Relaxed surfaces of CsSe12Sc9 (P31m)

Miller indices refer to the conventional cell with roughly a = 6.7 Å, c = 15.2 Å. A slab's termination, or an adsorbate's site, needn't be the most stable one. Unless it was free, the lattice is the bulk crystal's, which may come from another functional.

A (0001) slab (2 Cs, 18 Sc and 24 Se atoms), relaxed in r2SCAN with the first 30 atoms held:
44
Lattice="6.6956 0 0 0 11.5971 0 0 0 31.6486" pbc="T T F"
Sc 4.466 0 12.498
Sc 1.115 1.931 12.498
Sc 4.463 3.867 12.498
Sc 1.118 5.799 12.498
Sc 4.463 7.73 12.498
Sc 1.115 9.666 12.498
Se 0 0 14.201
Se 3.348 1.933 14.199
Se 0 3.866 14.199
Se 3.348 5.799 14.201
Se 0 7.731 14.199
Se 3.348 9.664 14.199
Sc 2.231 0 15.791
Sc 5.58 1.932 15.791
Sc 2.232 3.866 15.791
Sc 5.579 5.799 15.791
Sc 2.232 7.731 15.791
Sc 5.58 9.665 15.791
Se 4.458 0 17.383
Se 1.119 1.938 17.383
Se 4.467 3.861 17.383
Se 1.11 5.799 17.383
Se 4.467 7.736 17.383
Se 1.119 9.659 17.383
Sc 0 0 19.06
Sc 3.348 1.933 19.099
Sc 0 3.866 19.099
Sc 3.348 5.799 19.06
Sc 0 7.731 19.099
Sc 3.348 9.664 19.099
Cs 6.689 0 8.502
Se 2.25 0 11.076
Se 5.573 1.939 11.088
Se 2.231 3.857 11.11
Se 5.58 5.799 11.119
Se 2.231 7.74 11.11
Se 5.573 9.658 11.088
Se 2.224 0 20.465
Se 5.582 1.934 20.474
Se 2.23 3.87 20.498
Se 5.584 5.799 20.51
Se 2.23 7.727 20.498
Se 5.582 9.663 20.474
Cs 3.336 5.799 23.141

A (2-1-13) slab (4 Cs, 36 Sc and 48 Se atoms), relaxed in r2SCAN with the first 44 atoms held:
88
Lattice="11.5971 0 0 5.7985 18.2756 0 0 0 25.4423" pbc="T T F"
Cs 11.597 16.462 10.987
Se 7.728 12.75 11.219
Se 11.597 12.754 11.214
Se 15.466 12.75 11.219
Sc 5.799 6.99 11.434
Sc 9.665 6.989 11.435
Sc 13.529 6.989 11.435
Se 3.861 8.931 11.38
Se 7.736 8.931 11.38
Se 11.597 8.936 11.372
Sc 5.799 10.948 11.367
Sc 9.664 10.98 11.388
Sc 13.53 10.98 11.388
Sc 1.931 3.013 11.489
Sc 5.799 3.011 11.491
Sc 9.666 3.013 11.489
Se 3.866 5.047 11.492
Se 7.731 5.047 11.492
Se 11.597 5.048 11.493
Se 3.86 1.231 11.65
Se 7.737 1.231 11.65
Se 11.597 1.226 11.658
Cs 5.799 14.622 13.784
Se 5.799 10.914 14.011
Se 9.668 10.91 14.016
Se 13.526 10.91 14.016
Sc 3.866 5.15 14.232
Sc 7.731 5.15 14.232
Sc 11.597 5.15 14.231
Se 5.799 7.096 14.169
Se 9.659 7.091 14.177
Se 13.535 7.091 14.177
Sc 3.866 9.14 14.185
Sc 7.731 9.14 14.185
Sc 11.597 9.108 14.164
Sc 3.867 1.173 14.286
Sc 7.73 1.173 14.286
Sc 11.597 1.171 14.288
Se 1.933 3.207 14.289
Se 5.799 3.208 14.29
Se 9.664 3.207 14.289
Se 7.737 17.667 14.447
Se 15.457 17.667 14.447
Se 11.597 17.662 14.455
Se 5.799 14.315 7.902
Se 9.68 14.387 8.081
Se 13.514 14.387 8.081
Cs 5.799 17.966 8.401
Se 5.799 6.898 8.544
Se 9.662 6.901 8.543
Se 13.532 6.901 8.543
Se 5.799 10.662 8.502
Se 9.658 10.669 8.493
Se 13.536 10.669 8.493
Sc 7.75 12.848 8.621
Sc 11.597 12.817 8.611
Sc 15.444 12.848 8.621
Se 1.923 3.165 8.776
Se 5.799 3.178 8.794
Se 9.674 3.165 8.776
Sc 3.87 8.78 8.82
Sc 7.727 8.78 8.82
Sc 11.597 8.782 8.817
Sc 3.87 4.949 8.941
Sc 7.728 4.949 8.941
Sc 11.597 4.967 8.944
Cs 11.597 13.098 16.578
Sc 5.799 7.194 16.725
Sc 9.66 7.194 16.728
Sc 13.534 7.194 16.728
Sc 1.929 3.358 16.847
Sc 5.799 3.361 16.848
Sc 9.668 3.358 16.847
Se 3.866 8.959 16.874
Se 7.731 8.959 16.874
Se 11.597 8.975 16.874
Sc 7.726 17.573 17.048
Sc 15.468 17.573 17.048
Se 3.865 5.239 17.121
Se 7.732 5.239 17.121
Se 11.597 5.244 17.121
Sc 11.597 17.618 17.068
Se 3.864 1.487 17.164
Se 7.733 1.487 17.164
Se 11.597 1.47 17.178
Se 5.799 16.023 17.533
Se 9.679 16.096 17.711
Se 13.515 16.096 17.711

A (2-1-12) slab (4 Cs, 36 Sc and 48 Se atoms), relaxed in r2SCAN with the first 37 atoms held:
88
Lattice="11.5971 0 0 0 16.6722 0 0 0 27.9498" pbc="T T F"
Sc 0 7.295 11.71
Sc 3.866 7.33 11.725
Sc 7.731 7.33 11.725
Se 1.938 5.309 12.06
Se 5.799 5.313 12.052
Se 9.659 5.309 12.06
Sc 0 3.404 12.44
Sc 3.866 3.404 12.441
Sc 7.731 3.404 12.441
Se 1.933 1.499 12.823
Se 5.799 1.5 12.824
Se 9.664 1.499 12.823
Sc 0 16.164 13.164
Sc 3.867 16.165 13.161
Sc 7.73 16.165 13.161
Cs 0 11.323 13.476
Se 1.939 14.436 13.619
Se 5.799 14.432 13.628
Se 9.658 14.436 13.619
Se 0 7.705 14.322
Se 3.869 7.703 14.328
Se 7.728 7.703 14.328
Sc 1.933 5.986 14.791
Sc 5.799 5.951 14.775
Sc 9.664 5.986 14.791
Se 0 3.968 15.118
Se 3.861 3.965 15.126
Se 7.736 3.965 15.126
Sc 1.932 2.06 15.507
Sc 5.799 2.06 15.506
Sc 9.665 2.06 15.507
Se 0 0.155 15.89
Se 3.866 0.154 15.889
Se 7.731 0.154 15.889
Sc 1.931 14.82 16.227
Sc 5.799 14.819 16.23
Sc 9.666 14.82 16.227
Se 0 9.925 7.649
Se 3.895 10.051 7.83
Se 7.702 10.051 7.83
Sc 1.934 8.685 8.649
Sc 9.663 8.685 8.649
Sc 5.799 8.616 8.652
Se 3.858 6.499 8.934
Se 7.739 6.499 8.934
Se 0 6.495 8.954
Se 0 2.816 9.613
Se 3.862 2.819 9.611
Se 7.735 2.819 9.611
Sc 1.929 4.716 9.566
Sc 5.799 4.716 9.561
Sc 9.668 4.716 9.566
Cs 5.799 12.592 9.961
Sc 1.923 0.962 10.323
Sc 5.799 0.986 10.324
Sc 9.674 0.962 10.323
Se 0 15.866 10.487
Se 3.871 15.867 10.465
Se 7.726 15.867 10.465
Se 1.924 9.036 11.247
Se 5.799 9.036 11.242
Se 9.673 9.036 11.247
Se 0 13.072 16.719
Se 3.855 13.082 16.678
Se 7.742 13.082 16.678
Cs 5.799 9.933 16.901
Se 1.93 6.271 17.497
Se 5.799 6.256 17.481
Se 9.667 6.271 17.497
Sc 0 4.463 17.62
Sc 3.863 4.472 17.627
Sc 7.734 4.472 17.627
Se 1.934 2.637 18.343
Se 5.799 2.638 18.341
Se 9.663 2.637 18.343
Cs 0 9.444 18.333
Sc 0 0.746 18.383
Sc 3.869 0.743 18.383
Sc 7.728 0.743 18.383
Se 1.937 15.621 19.016
Se 5.799 15.607 19.019
Se 9.66 15.621 19.016
Sc 0 13.525 19.298
Sc 3.863 13.456 19.256
Sc 7.734 13.456 19.256
Se 5.799 12.029 20.04
Se 1.915 12.086 20.128
Se 9.682 12.086 20.128
